Relaxed structures from a DFT study of the 180° domain wall on (11-20) in wurtzite Al0.583Ga0.417N

They can include metastable forms and reference structures, such as a clean host or a free molecule. Learned potentials proposed many of the starting structures, and made any amorphous part.

The alloy with the wall at one place (Al70Ga50N120), relaxed in r2SCAN+rVV10:
240
Lattice="10.1317 0 0.001 0 10.8508 0 0.002 2.7118 23.5814" pbc="T T T"
N 2.803 2.988 0.831
N 7.877 2.98 0.821
N 0.343 4.821 0.839
Al 2.255 4.763 0.831
N 5.412 4.832 0.837
Al 7.323 4.757 0.822
Al 4.792 8.428 0.837
N 7.937 8.415 0.825
Ga 9.903 8.438 0.841
N 2.885 8.478 0.828
Al 2.264 10.227 0.819
N 5.39 10.178 0.827
Ga 7.362 10.218 0.838
N 0.349 10.257 0.835
Ga 4.799 3.026 0.861
Ga 9.876 3.009 0.851
N 2.902 5.678 2.332
N 7.963 5.679 2.328
N 2.83 0.278 2.368
N 7.97 0.296 2.421
Al 9.869 0.274 2.384
N 0.373 2.041 2.387
Al 2.256 2.072 2.371
N 5.434 2.087 2.42
Al 7.323 2.07 2.361
Al 4.783 5.706 2.362
Al 9.847 5.697 2.368
N 0.338 7.466 2.394
Ga 2.275 7.513 2.379
N 5.344 7.506 2.383
Ga 7.295 7.497 2.373
Ga 4.777 11.118 2.383
N 2.88 2.934 3.938
Al 4.78 2.978 3.95
N 7.921 2.959 3.905
N 0.296 4.831 3.943
Ga 2.249 4.778 3.931
N 5.365 4.769 3.895
Ga 7.317 4.794 3.937
Al 4.803 8.423 3.948
Al 2.262 10.237 3.94
Ga 9.86 2.975 3.961
N 7.896 8.431 3.971
Ga 9.842 8.422 3.956
N 2.907 8.462 3.958
N 5.43 10.207 3.98
Al 7.328 10.227 3.952
N 0.361 10.26 3.951
Al 2.276 2.079 5.514
N 5.349 2.086 5.516
Ga 7.311 2.073 5.51
N 2.853 5.668 5.54
Ga 4.795 5.686 5.506
N 7.945 5.72 5.54
Al 9.847 5.686 5.523
N 0.315 7.466 5.521
Ga 2.254 7.509 5.517
N 5.43 7.515 5.476
Al 7.322 7.506 5.508
N 2.896 11.145 5.471
Al 4.793 11.13 5.5
N 7.964 11.09 5.506
Al 9.862 11.134 5.507
N 0.372 2.062 5.551
N 7.895 8.429 7.043
N 5.44 10.258 7.036
N 2.866 2.991 7.079
Al 4.773 2.988 7.074
N 7.988 3.021 7.06
Al 9.883 2.983 7.079
N 5.452 4.746 7.075
N 0.334 4.789 7.079
Al 2.237 4.78 7.077
Al 7.347 4.793 7.078
N 2.851 8.402 7.126
Ga 4.798 8.423 7.075
Ga 9.843 8.411 7.098
Ga 2.246 10.237 7.066
Al 7.337 10.227 7.063
N 0.3 10.258 7.072
N 0.36 2.062 8.612
Al 2.261 2.095 8.641
N 5.37 2.137 8.645
Ga 7.32 2.088 8.626
N 2.837 5.705 8.6
Ga 4.787 5.681 8.644
N 7.954 5.658 8.645
Al 9.859 5.694 8.638
Ga 7.328 7.499 8.643
Ga 4.799 11.133 8.642
N 7.947 11.093 8.628
Al 9.851 11.13 8.637
N 2.858 11.166 8.649
N 0.347 7.483 8.685
Al 2.248 7.497 8.658
N 5.388 7.52 8.684
N 2.881 2.949 10.22
Al 4.78 3 10.22
N 7.934 3.033 10.198
Ga 9.865 2.987 10.211
N 0.313 4.831 10.209
Ga 2.248 4.789 10.214
Al 7.32 4.801 10.214
N 2.881 8.376 10.211
Al 4.774 8.406 10.226
N 7.988 8.445 10.207
Al 9.872 8.406 10.224
N 0.294 10.21 10.187
Ga 2.238 10.211 10.218
N 5.447 10.166 10.205
Al 7.342 10.21 10.19
N 5.421 4.776 10.255
N 5.382 2.088 11.731
Ga 7.358 2.063 11.744
N 2.891 5.745 11.749
N 7.947 5.675 11.749
Al 9.863 5.731 11.748
Ga 7.333 7.481 11.736
N 7.967 11.118 11.693
Al 9.874 11.136 11.728
N 0.354 2.041 11.773
Al 2.266 2.047 11.761
Al 4.798 5.73 11.75
N 0.349 7.492 11.75
Al 2.272 7.49 11.753
N 5.345 7.505 11.757
N 2.831 11.13 11.802
Ga 4.816 11.126 11.756
N 10.002 10.186 13.346
Al 0.426 3 13.396
N 2.348 2.957 13.419
Ga 5.488 3.016 13.429
N 7.467 3.007 13.434
Ga 2.955 4.768 13.424
N 4.934 4.833 13.394
Al 8.04 4.767 13.403
N 9.961 4.761 13.363
Al 0.457 8.432 13.383
N 2.372 8.413 13.402
Al 5.469 8.418 13.406
N 7.366 8.423 13.423
Al 2.966 10.183 13.421
Ga 8.015 10.205 13.405
N 4.876 10.178 13.456
Al 2.98 2.074 14.949
N 9.922 2.099 14.917
N 7.411 5.649 14.943
Ga 0.447 5.693 14.935
Al 5.512 5.697 14.939
Al 2.985 7.507 14.933
N 4.876 7.472 14.916
Ga 8.042 7.485 14.95
N 9.976 7.525 14.897
Ga 0.465 11.134 14.912
N 2.41 11.129 14.947
Al 5.487 11.13 14.945
N 7.379 11.18 14.941
N 4.87 2.06 14.985
Al 8.031 2.094 14.958
N 2.386 5.723 14.998
Ga 0.443 2.991 16.52
N 2.403 2.982 16.511
Al 5.502 2.978 16.516
N 7.415 2.983 16.523
Al 2.984 4.782 16.519
N 4.883 4.763 16.463
Al 8.026 4.779 16.508
N 9.919 4.818 16.539
Ga 0.458 8.407 16.513
N 2.409 8.44 16.477
Ga 5.503 8.418 16.505
Al 2.994 10.235 16.505
Ga 8.024 10.236 16.518
N 9.959 10.23 16.496
N 4.892 10.266 16.517
N 7.448 8.389 16.559
N 7.459 5.713 18.045
N 2.394 11.155 18.034
Al 2.987 2.095 18.079
N 4.893 2.091 18.075
Al 8.013 2.088 18.086
N 9.913 2.106 18.121
N 2.343 5.642 18.074
Al 0.442 5.689 18.073
Ga 5.512 5.673 18.064
Ga 2.957 7.492 18.085
N 4.892 7.496 18.087
Al 8.063 7.498 18.095
N 9.966 7.477 18.115
Ga 0.446 11.135 18.079
Al 5.505 11.147 18.069
N 7.403 11.151 18.115
Al 0.449 2.984 19.647
N 2.351 2.978 19.636
Al 5.495 2.978 19.632
N 7.393 2.951 19.649
Al 2.959 4.777 19.642
N 4.861 4.751 19.64
Ga 8.053 4.781 19.642
N 10.003 4.772 19.612
Ga 2.98 10.217 19.63
N 4.92 10.24 19.605
Al 8.039 10.22 19.63
N 9.932 10.179 19.634
Al 0.424 8.402 19.655
N 2.318 8.39 19.687
Ga 5.537 8.413 19.654
N 7.491 8.405 19.653
Ga 0.46 5.704 21.211
N 2.409 5.696 21.209
Ga 5.505 5.708 21.211
N 7.455 5.722 21.238
Al 2.972 7.497 21.222
N 4.858 7.535 21.249
Al 8.057 7.503 21.219
N 9.946 7.535 21.226
Ga 0.437 11.134 21.203
Ga 5.519 11.139 21.216
N 2.376 11.176 21.202
N 7.467 11.153 21.17
Al 8.049 12.943 21.205
Al 2.959 12.958 21.209
N 4.844 12.95 21.166
N 9.943 12.977 21.211
N 2.351 3.007 22.745
Ga 5.477 3.007 22.736
N 7.457 3.017 22.719
N 7.416 8.365 22.744
Ga 2.953 10.189 22.747
Ga 8.023 10.174 22.731
Al 0.432 3.008 22.751
Al 2.946 4.776 22.763
N 4.845 4.792 22.763
Al 8.036 4.779 22.756
N 9.942 4.753 22.754
Al 0.446 8.416 22.756
N 2.355 8.372 22.756
Al 5.507 8.431 22.761
N 4.945 10.196 22.796
N 10.002 10.17 22.759

The alloy with the wall at one place (Al70Ga50N120), relaxed in r2SCAN+rVV10:
240
Lattice="10.1317 0 -0.001 0 10.8508 -0.0001 -0.0025 2.7116 23.5812" pbc="T T T"
N 2.836 2.952 0.818
Ga 4.815 3.007 0.833
Al 9.85 3.008 0.829
N 0.281 4.77 0.768
Ga 2.264 4.767 0.838
N 5.402 4.822 0.827
Al 7.319 4.767 0.829
N 2.857 8.422 0.815
Al 4.768 8.423 0.816
Al 9.887 8.428 0.815
N 0.351 10.181 0.787
Al 2.265 10.195 0.826
Ga 7.337 10.192 0.845
N 7.929 3.013 0.877
N 7.985 8.412 0.854
N 5.351 10.185 0.856
Ga 9.868 0.285 2.342
N 0.374 2.114 2.341
N 0.374 7.516 2.33
Al 2.261 7.505 2.349
N 5.352 7.481 2.325
N 2.862 0.281 2.355
Al 4.759 0.279 2.357
N 7.931 0.329 2.377
N 5.412 2.048 2.401
Al 2.261 2.076 2.367
Al 7.305 2.095 2.383
N 2.882 5.718 2.409
Al 4.777 5.69 2.36
N 7.9 5.653 2.373
Ga 9.842 5.7 2.352
Ga 7.292 7.486 2.377
N 2.876 2.985 3.925
Al 4.786 2.978 3.933
Ga 9.846 2.993 3.943
Al 2.259 4.78 3.932
N 5.408 4.763 3.884
Al 7.307 4.784 3.937
N 2.816 8.429 3.905
Ga 4.764 8.415 3.929
Ga 9.854 8.411 3.93
N 0.381 10.231 3.93
Al 2.272 10.237 3.922
Ga 7.29 10.234 3.944
N 5.344 10.266 3.925
N 7.882 2.983 3.952
N 0.366 4.821 3.957
N 7.906 8.402 3.971
N 0.382 2.104 5.537
Al 2.278 2.094 5.496
N 5.388 2.094 5.5
Al 7.298 2.091 5.511
N 2.831 5.649 5.501
Ga 4.775 5.679 5.481
N 7.944 5.708 5.459
Al 9.847 5.686 5.496
N 0.275 7.481 5.547
Ga 2.221 7.493 5.5
N 5.443 7.494 5.494
Al 7.337 7.499 5.519
Al 4.784 11.146 5.491
Ga 9.842 11.137 5.496
N 2.886 11.152 5.457
N 7.894 11.156 5.534
N 0.337 4.773 7.028
Ga 2.242 10.225 7.042
N 5.422 10.244 7.017
N 7.964 2.946 7.056
N 2.869 2.984 7.069
Al 4.771 2.976 7.055
Al 9.862 2.987 7.064
Al 2.242 4.776 7.066
N 5.376 4.752 7.065
Ga 7.322 4.785 7.062
N 2.851 8.383 7.102
Ga 4.791 8.413 7.069
N 7.918 8.412 7.079
Al 9.824 8.402 7.08
N 0.301 10.175 7.062
Al 7.315 10.215 7.059
N 0.349 2.121 8.63
Al 2.241 2.106 8.635
N 5.44 2.106 8.589
Al 7.328 2.095 8.62
N 2.806 5.692 8.63
Ga 4.761 5.708 8.638
Ga 9.85 5.705 8.626
N 0.341 7.545 8.639
Al 2.229 7.491 8.643
Al 7.316 7.511 8.641
Ga 4.787 11.134 8.627
N 7.887 11.15 8.597
Ga 9.835 11.139 8.633
N 2.847 11.18 8.616
N 7.907 5.728 8.659
N 5.432 7.526 8.676
N 7.952 3.027 10.123
N 2.816 2.998 10.181
Ga 4.803 3.002 10.166
Al 9.865 3.013 10.164
N 0.353 4.757 10.173
Al 2.254 4.771 10.181
N 5.436 4.788 10.184
Al 7.34 4.784 10.18
N 2.868 8.362 10.166
Al 4.777 8.427 10.182
N 7.938 8.377 10.176
Al 9.848 8.422 10.176
N 0.296 10.176 10.18
Ga 2.278 10.181 10.158
N 5.335 10.192 10.215
Ga 7.323 10.183 10.164
N 4.848 2.032 11.844
Al 2.94 2.079 11.829
Ga 8.006 2.089 11.831
N 9.986 2.128 11.823
Ga 0.409 5.722 11.849
N 2.407 5.695 11.826
N 7.482 5.697 11.83
Al 2.961 7.47 11.827
N 4.872 7.543 11.84
Al 8.03 7.474 11.83
N 9.942 7.533 11.837
Al 5.466 11.135 11.841
Ga 0.408 11.157 11.841
N 2.38 11.166 11.82
N 7.371 11.153 11.837
Ga 5.485 5.737 11.865
N 2.322 8.393 13.331
N 7.383 8.388 13.333
Al 0.438 2.988 13.381
N 2.341 2.987 13.373
Ga 5.488 2.978 13.39
N 7.429 3.011 13.42
Al 2.959 4.775 13.364
N 4.844 4.801 13.418
Al 8.031 4.791 13.373
N 9.918 4.752 13.391
Al 0.438 8.41 13.366
Al 5.502 8.416 13.366
Ga 2.986 10.216 13.371
N 4.937 10.214 13.394
Ga 8.014 10.217 13.385
N 9.951 10.181 13.385
Al 2.957 2.1 14.938
N 9.925 2.128 14.946
N 2.389 5.644 14.939
N 7.381 5.673 14.908
Ga 2.969 7.494 14.935
N 4.921 7.485 14.902
Ga 8.034 7.5 14.937
N 9.987 7.54 14.938
Al 5.502 11.134 14.948
N 2.363 11.166 14.948
N 4.855 2.059 14.987
Al 8.025 2.085 14.959
Ga 0.446 5.691 14.958
Al 5.482 5.687 14.955
Ga 0.424 11.133 14.96
N 7.404 11.149 14.986
N 7.39 2.947 16.515
Al 0.425 2.992 16.51
N 2.322 3.01 16.466
Al 5.491 2.993 16.499
Al 2.965 4.787 16.515
N 4.878 4.789 16.512
Ga 8.019 4.788 16.512
Al 0.417 8.4 16.522
N 2.313 8.382 16.534
Ga 5.511 8.394 16.51
N 7.46 8.428 16.549
Ga 2.967 10.211 16.518
N 4.906 10.226 16.48
Al 8.028 10.225 16.512
N 9.919 10.177 16.522
N 9.97 4.783 16.558
N 4.894 2.114 18.042
Ga 2.954 2.1 18.067
Al 8.035 2.085 18.067
N 9.935 2.123 18.07
Al 0.446 5.702 18.085
N 2.351 5.693 18.072
Al 5.469 5.693 18.071
N 7.366 5.744 18.07
Al 2.938 7.494 18.076
N 4.831 7.466 18.074
Al 8.048 7.502 18.081
N 9.953 7.494 18.083
Ga 0.424 11.126 18.093
N 2.367 11.111 18.121
Ga 5.505 11.129 18.085
N 7.458 11.143 18.053
N 7.461 2.948 19.642
Al 0.413 2.987 19.64
N 2.308 3.034 19.638
Ga 5.51 2.998 19.641
Al 2.957 4.803 19.634
N 4.863 4.837 19.642
Ga 8.032 4.804 19.636
N 9.976 4.786 19.616
Al 0.426 8.4 19.642
N 2.329 8.416 19.606
Ga 5.499 8.396 19.643
N 7.451 8.367 19.644
Ga 8.043 10.214 19.646
Al 2.95 10.203 19.658
N 4.852 10.226 19.678
N 9.985 10.197 19.696
Ga 0.437 5.703 21.229
N 2.377 5.665 21.211
Al 5.487 5.705 21.206
N 7.379 5.739 21.212
Ga 2.97 7.506 21.211
Al 8.032 7.504 21.221
N 9.928 7.54 21.209
Al 0.442 11.124 21.23
N 2.329 11.083 21.212
Al 5.485 11.107 21.223
N 7.374 11.161 21.21
Ga 2.942 12.924 21.204
N 4.874 12.876 21.19
Al 8.052 12.918 21.206
N 9.956 12.922 21.204
N 4.908 7.489 21.258
Al 0.429 2.994 22.746
Ga 5.455 2.988 22.74
N 7.431 2.96 22.72
Al 2.951 4.761 22.75
N 4.86 4.792 22.707
Al 0.42 8.443 22.74
N 2.328 8.462 22.749
Ga 8.016 10.187 22.743
N 2.344 3.008 22.78
Ga 7.996 4.771 22.759
N 9.976 4.758 22.799
Al 5.489 8.441 22.76
N 7.405 8.381 22.753
Al 2.95 10.206 22.751
N 4.878 10.204 22.753
N 9.999 10.216 22.758

The alloy with the wall at one place (Al70Ga50N120), relaxed in r2SCAN+rVV10:
240
Lattice="10.1317 0 0 0 10.8508 0 -0.0048 2.7113 23.5812" pbc="T T T"
N 2.838 2.951 0.817
Ga 4.816 3.006 0.831
Al 9.851 3.007 0.83
N 0.283 4.769 0.767
Ga 2.265 4.766 0.837
N 5.402 4.821 0.825
Al 7.32 4.767 0.828
N 2.859 8.421 0.815
Al 4.769 8.422 0.814
Al 9.888 8.427 0.815
N 0.353 10.181 0.787
Al 2.266 10.194 0.826
Ga 7.338 10.192 0.844
N 7.93 3.012 0.876
N 7.986 8.412 0.853
N 5.352 10.184 0.854
Ga 9.869 0.284 2.342
N 0.375 2.113 2.34
N 0.375 7.516 2.329
Al 2.261 7.505 2.349
N 5.353 7.48 2.322
N 2.863 0.28 2.356
Al 4.76 0.278 2.355
N 7.932 0.328 2.377
N 5.413 2.047 2.398
Al 2.263 2.075 2.366
Al 7.306 2.094 2.382
N 2.883 5.718 2.408
Al 4.778 5.69 2.357
N 7.901 5.652 2.372
Ga 9.843 5.7 2.351
Ga 7.293 7.486 2.376
N 2.877 2.984 3.924
Al 4.787 2.977 3.93
Ga 9.847 2.992 3.944
Al 2.26 4.78 3.932
N 5.409 4.762 3.881
Al 7.308 4.783 3.936
N 2.817 8.429 3.906
Ga 4.766 8.414 3.926
Ga 9.855 8.411 3.93
N 0.383 10.23 3.93
Al 2.274 10.237 3.924
Ga 7.292 10.234 3.945
N 5.346 10.265 3.922
N 7.884 2.982 3.952
N 0.367 4.82 3.955
N 7.907 8.401 3.971
N 0.382 2.104 5.537
Al 2.278 2.093 5.494
N 5.389 2.093 5.495
Al 7.3 2.089 5.51
N 2.831 5.648 5.502
Ga 4.775 5.68 5.473
N 7.944 5.706 5.459
Al 9.845 5.687 5.492
N 0.274 7.482 5.546
Ga 2.219 7.492 5.5
N 5.443 7.493 5.489
Al 7.336 7.497 5.516
Al 4.785 11.147 5.486
Ga 9.844 11.137 5.494
N 2.889 11.151 5.461
N 7.897 11.153 5.536
N 0.34 4.767 7.02
N 5.431 10.235 7.007
N 7.97 2.948 7.056
N 2.873 2.989 7.067
Al 4.767 2.977 7.052
Al 9.861 2.987 7.071
N 5.381 4.745 7.056
Al 2.238 4.775 7.07
Ga 7.323 4.78 7.066
N 2.854 8.387 7.105
Ga 4.786 8.415 7.064
N 7.92 8.411 7.08
Al 9.818 8.404 7.084
N 0.313 10.169 7.058
Ga 2.249 10.224 7.056
Al 7.32 10.212 7.068
N 0.351 2.12 8.609
Al 2.267 2.088 8.61
N 5.428 2.102 8.555
Al 7.334 2.071 8.591
N 2.78 5.695 8.615
Ga 4.779 5.724 8.594
N 7.892 5.724 8.644
Ga 9.878 5.72 8.589
N 0.32 7.538 8.614
Al 2.231 7.473 8.616
N 5.411 7.515 8.639
Al 7.32 7.486 8.613
Ga 4.832 11.149 8.595
N 7.888 11.149 8.584
N 2.852 11.178 8.612
Ga 9.873 11.162 8.6
N 7.455 3.019 10.216
Al 0.443 3.01 10.268
N 2.357 3.006 10.265
Ga 5.474 3.007 10.267
Al 2.931 4.777 10.268
N 4.831 4.791 10.284
Al 8.036 4.777 10.265
N 9.944 4.75 10.267
Al 0.419 8.423 10.275
N 2.334 8.368 10.271
Al 5.497 8.424 10.282
N 7.408 8.366 10.275
Ga 2.944 10.18 10.268
N 4.929 10.189 10.284
Ga 7.986 10.186 10.268
N 9.965 10.178 10.261
N 4.843 2.038 11.809
Al 2.954 2.103 11.801
Ga 8.048 2.099 11.8
N 9.991 2.121 11.813
Ga 0.438 5.705 11.816
N 2.389 5.699 11.818
Ga 5.507 5.717 11.822
N 7.464 5.689 11.81
Al 2.968 7.495 11.8
Al 8.036 7.491 11.801
N 9.926 7.54 11.813
N 4.857 7.551 11.812
Ga 0.443 11.13 11.809
Al 5.483 11.121 11.81
N 7.366 11.148 11.812
N 2.376 11.17 11.812
N 2.324 8.391 13.335
N 7.385 8.381 13.334
Al 0.439 2.986 13.39
N 2.349 2.986 13.372
Ga 5.492 2.977 13.388
N 7.439 3.001 13.414
Al 2.962 4.779 13.373
N 4.852 4.806 13.411
Al 8.029 4.788 13.376
N 9.923 4.756 13.386
Al 0.432 8.406 13.371
Al 5.497 8.413 13.368
Ga 2.987 10.219 13.384
N 4.944 10.22 13.387
Ga 8.014 10.217 13.385
N 9.957 10.184 13.381
Al 2.96 2.102 14.937
N 9.927 2.127 14.949
N 2.389 5.645 14.942
Al 5.482 5.685 14.949
N 7.381 5.671 14.907
Ga 2.967 7.495 14.935
N 4.92 7.484 14.9
Ga 8.033 7.5 14.936
N 9.986 7.537 14.94
Al 5.505 11.133 14.944
N 4.859 2.058 14.982
Al 8.026 2.084 14.955
Ga 0.444 5.688 14.954
Ga 0.424 11.131 14.956
N 7.407 11.148 14.984
N 2.364 11.168 14.952
N 7.391 2.945 16.514
Al 0.426 2.991 16.511
N 2.324 3.01 16.466
Al 5.493 2.993 16.497
Al 2.966 4.787 16.516
N 4.879 4.788 16.51
Ga 8.021 4.786 16.511
Al 0.418 8.399 16.522
N 2.314 8.382 16.536
Ga 5.512 8.393 16.508
N 7.46 8.427 16.55
Ga 2.969 10.211 16.52
N 4.908 10.226 16.477
Al 8.029 10.223 16.512
N 9.921 10.176 16.522
N 9.971 4.782 16.558
N 4.896 2.113 18.039
Ga 2.955 2.099 18.066
Al 8.036 2.084 18.066
N 9.937 2.122 18.071
Al 0.447 5.701 18.084
N 2.352 5.692 18.072
Al 5.47 5.692 18.069
N 7.367 5.743 18.07
Al 2.939 7.494 18.076
N 4.832 7.466 18.072
Al 8.049 7.5 18.081
N 9.954 7.493 18.083
Ga 0.425 11.125 18.091
N 2.368 11.111 18.122
Ga 5.507 11.128 18.083
N 7.46 11.141 18.051
N 7.462 2.947 19.641
Al 0.414 2.987 19.64
N 2.309 3.033 19.638
Ga 5.511 2.997 19.639
Al 2.958 4.802 19.634
N 4.864 4.836 19.641
Ga 8.033 4.803 19.635
N 9.978 4.785 19.617
Al 0.427 8.399 19.642
N 2.33 8.415 19.606
Ga 5.5 8.396 19.642
N 7.452 8.366 19.643
Ga 8.044 10.213 19.645
Al 2.952 10.202 19.658
N 4.853 10.226 19.676
N 9.986 10.196 19.696
Ga 0.438 5.702 21.228
N 2.378 5.664 21.21
Al 5.488 5.704 21.204
N 7.381 5.738 21.212
Ga 2.971 7.505 21.211
Al 8.033 7.503 21.22
N 9.929 7.539 21.209
Al 0.443 11.124 21.229
N 2.33 11.082 21.212
Al 5.486 11.106 21.221
N 7.376 11.16 21.209
Ga 2.943 12.923 21.203
N 4.875 12.875 21.188
Al 8.053 12.918 21.204
N 9.957 12.921 21.204
N 4.909 7.488 21.257
Al 0.43 2.993 22.745
Ga 5.456 2.987 22.738
N 7.432 2.959 22.719
Al 2.952 4.76 22.749
N 4.861 4.791 22.706
Al 0.421 8.443 22.739
N 2.329 8.461 22.749
Ga 8.017 10.186 22.742
N 2.345 3.007 22.78
Ga 7.997 4.77 22.758
N 9.977 4.757 22.799
Al 5.49 8.441 22.759
N 7.406 8.38 22.752
Al 2.951 10.205 22.751
N 4.878 10.204 22.751
N 10 10.215 22.758

The alloy with the wall at one place (Al70Ga50N120), relaxed in r2SCAN+rVV10:
240
Lattice="10.1317 0 0 0 10.8508 0 -0.0048 2.7113 23.5812" pbc="T T T"
N 2.844 2.951 0.822
Ga 4.822 3.007 0.837
Al 9.858 3.007 0.835
N 0.289 4.769 0.773
Ga 2.272 4.766 0.843
N 5.409 4.822 0.832
Al 7.326 4.767 0.834
N 2.866 8.422 0.82
Al 4.776 8.423 0.82
Al 9.895 8.427 0.821
N 0.359 10.181 0.792
Al 2.273 10.194 0.831
Ga 7.345 10.192 0.85
N 7.937 3.012 0.882
N 7.993 8.412 0.859
N 5.359 10.184 0.86
Ga 9.876 0.284 2.348
N 0.382 2.114 2.346
N 0.383 7.516 2.334
N 5.36 7.481 2.329
N 2.87 0.28 2.36
Al 4.767 0.279 2.361
N 7.939 0.329 2.382
N 5.42 2.048 2.406
Al 2.269 2.076 2.371
Al 7.313 2.095 2.388
N 2.89 5.718 2.413
Al 4.785 5.69 2.365
N 7.908 5.652 2.378
Ga 9.85 5.7 2.357
Al 2.269 7.505 2.354
Ga 7.3 7.486 2.382
N 2.884 2.985 3.929
Al 4.794 2.977 3.938
Ga 9.854 2.992 3.949
Al 2.267 4.78 3.937
N 5.416 4.763 3.889
Al 7.315 4.783 3.941
N 2.824 8.429 3.91
Ga 4.773 8.415 3.933
Ga 9.862 8.41 3.936
N 0.39 10.23 3.935
Al 2.28 10.237 3.928
Ga 7.298 10.234 3.949
N 5.352 10.266 3.93
N 7.89 2.982 3.958
N 0.374 4.82 3.961
N 7.914 8.401 3.976
N 0.389 2.103 5.542
Al 2.286 2.094 5.5
N 5.396 2.093 5.503
Al 7.306 2.089 5.516
N 2.839 5.649 5.506
Ga 4.783 5.679 5.484
N 7.952 5.707 5.464
Al 9.855 5.686 5.501
Ga 2.229 7.493 5.506
N 5.451 7.494 5.497
Al 7.345 7.498 5.523
Al 4.791 11.147 5.496
Ga 9.85 11.137 5.501
N 2.894 11.152 5.463
N 7.902 11.154 5.54
N 0.283 7.48 5.551
N 0.346 4.77 7.031
N 5.43 10.244 7.022
N 7.971 2.945 7.062
N 2.877 2.985 7.072
Al 4.78 2.975 7.061
Al 9.869 2.985 7.072
Al 2.25 4.777 7.072
N 5.384 4.751 7.067
Ga 7.33 4.784 7.067
N 2.861 8.386 7.107
Ga 4.801 8.412 7.074
N 7.928 8.411 7.085
Al 9.834 8.4 7.087
N 0.31 10.174 7.065
Ga 2.252 10.227 7.052
Al 7.324 10.215 7.067
N 0.352 2.122 8.636
Al 2.249 2.105 8.63
N 5.443 2.113 8.598
Al 7.336 2.093 8.623
N 2.81 5.691 8.637
Ga 4.774 5.704 8.636
Ga 9.86 5.699 8.624
N 0.346 7.546 8.644
Al 2.243 7.497 8.646
Al 7.33 7.51 8.643
Ga 4.797 11.135 8.627
N 7.89 11.141 8.608
Ga 9.842 11.133 8.633
N 2.852 11.176 8.627
N 7.909 5.718 8.666
N 5.438 7.53 8.679
N 2.826 2.999 10.198
Ga 4.772 2.984 10.199
N 7.971 3.017 10.152
Al 9.865 2.988 10.201
N 0.363 4.756 10.198
Al 2.246 4.791 10.21
N 5.447 4.789 10.21
Al 7.333 4.793 10.21
N 2.891 8.36 10.201
Al 4.779 8.408 10.213
N 7.959 8.362 10.208
Al 9.847 8.4 10.21
N 0.329 10.171 10.196
Ga 2.266 10.206 10.204
N 5.359 10.194 10.235
Ga 7.305 10.194 10.204
N 0.348 2.116 11.744
Al 2.263 2.083 11.746
Ga 7.356 2.08 11.73
Ga 9.873 5.721 11.741
N 0.342 7.531 11.743
Al 2.258 7.471 11.732
N 5.402 7.543 11.743
Al 7.319 7.47 11.736
N 7.936 11.13 11.746
Ga 9.9 11.15 11.745
N 2.89 11.185 11.744
N 5.383 2.039 11.752
N 2.807 5.694 11.756
Ga 4.805 5.734 11.752
N 7.878 5.695 11.76
Al 4.797 11.136 11.758
Al 0.428 3.001 13.412
N 2.352 2.994 13.403
Ga 5.469 3.002 13.428
N 7.449 3.006 13.435
N 9.927 4.745 13.414
Al 2.947 4.76 13.396
N 4.848 4.798 13.445
Al 8.02 4.769 13.4
Al 0.445 8.424 13.401
N 2.352 8.399 13.367
Al 5.504 8.441 13.396
N 7.407 8.392 13.374
Ga 2.955 10.204 13.417
N 4.951 10.218 13.402
Ga 8.007 10.193 13.431
N 9.985 10.174 13.412
Al 2.965 2.103 14.942
N 2.389 5.65 14.948
N 7.384 5.674 14.913
Ga 2.984 7.49 14.942
N 4.927 7.484 14.903
Ga 8.048 7.493 14.943
N 9.993 7.533 14.945
Al 5.509 11.136 14.941
N 4.856 2.055 14.994
Al 8.032 2.084 14.954
N 9.927 2.122 14.954
Ga 0.452 5.691 14.954
Al 5.492 5.692 14.951
Ga 0.432 11.136 14.964
N 2.366 11.175 14.964
N 7.407 11.153 14.995
N 7.397 2.945 16.518
Al 0.431 2.992 16.516
N 2.328 3.011 16.473
Al 5.499 2.995 16.505
Al 2.972 4.788 16.521
N 4.885 4.791 16.515
Ga 8.027 4.785 16.517
Al 0.426 8.399 16.528
N 2.322 8.383 16.541
Ga 5.521 8.395 16.515
Ga 2.977 10.21 16.529
N 4.915 10.228 16.48
Al 8.036 10.223 16.521
N 9.927 10.176 16.529
N 9.976 4.783 16.562
N 7.469 8.426 16.556
N 4.901 2.114 18.046
Ga 2.961 2.101 18.072
Al 8.042 2.085 18.07
N 9.943 2.122 18.076
Al 0.453 5.701 18.088
N 2.358 5.693 18.077
Al 5.476 5.693 18.074
N 7.373 5.743 18.074
Al 2.945 7.494 18.082
N 4.839 7.467 18.077
Al 8.055 7.501 18.087
N 9.961 7.492 18.089
Ga 0.431 11.125 18.098
N 2.375 11.112 18.128
Ga 5.513 11.128 18.087
N 7.465 11.142 18.059
N 7.468 2.947 19.646
Al 0.421 2.987 19.645
N 2.315 3.034 19.644
Ga 5.517 2.998 19.645
Al 2.964 4.803 19.639
N 4.871 4.837 19.646
Ga 8.039 4.804 19.64
N 9.984 4.786 19.622
Al 0.434 8.399 19.648
N 2.336 8.416 19.612
Ga 5.507 8.396 19.647
N 7.458 8.367 19.65
Al 2.958 10.203 19.664
N 4.859 10.226 19.681
Ga 8.051 10.213 19.652
N 9.992 10.196 19.702
Ga 0.445 5.702 21.233
N 2.384 5.665 21.216
Al 5.495 5.705 21.21
N 7.387 5.738 21.217
Ga 2.978 7.506 21.216
Al 8.04 7.503 21.226
N 9.936 7.539 21.215
Al 0.449 11.124 21.235
N 2.336 11.083 21.218
Al 5.492 11.106 21.227
N 7.382 11.16 21.215
Ga 2.949 12.924 21.209
N 4.881 12.876 21.195
Al 8.059 12.918 21.21
N 9.964 12.921 21.21
N 4.915 7.489 21.262
Ga 5.463 2.988 22.744
N 7.438 2.959 22.725
N 4.867 4.792 22.712
Al 0.428 8.443 22.745
Ga 8.024 10.187 22.748
Al 0.437 2.994 22.751
N 2.351 3.008 22.785
Al 2.959 4.761 22.755
Ga 8.004 4.77 22.764
N 9.983 4.757 22.805
Al 5.496 8.441 22.765
N 7.413 8.38 22.758
N 2.335 8.462 22.755
Al 2.958 10.206 22.756
N 4.885 10.204 22.757
N 10.007 10.215 22.764
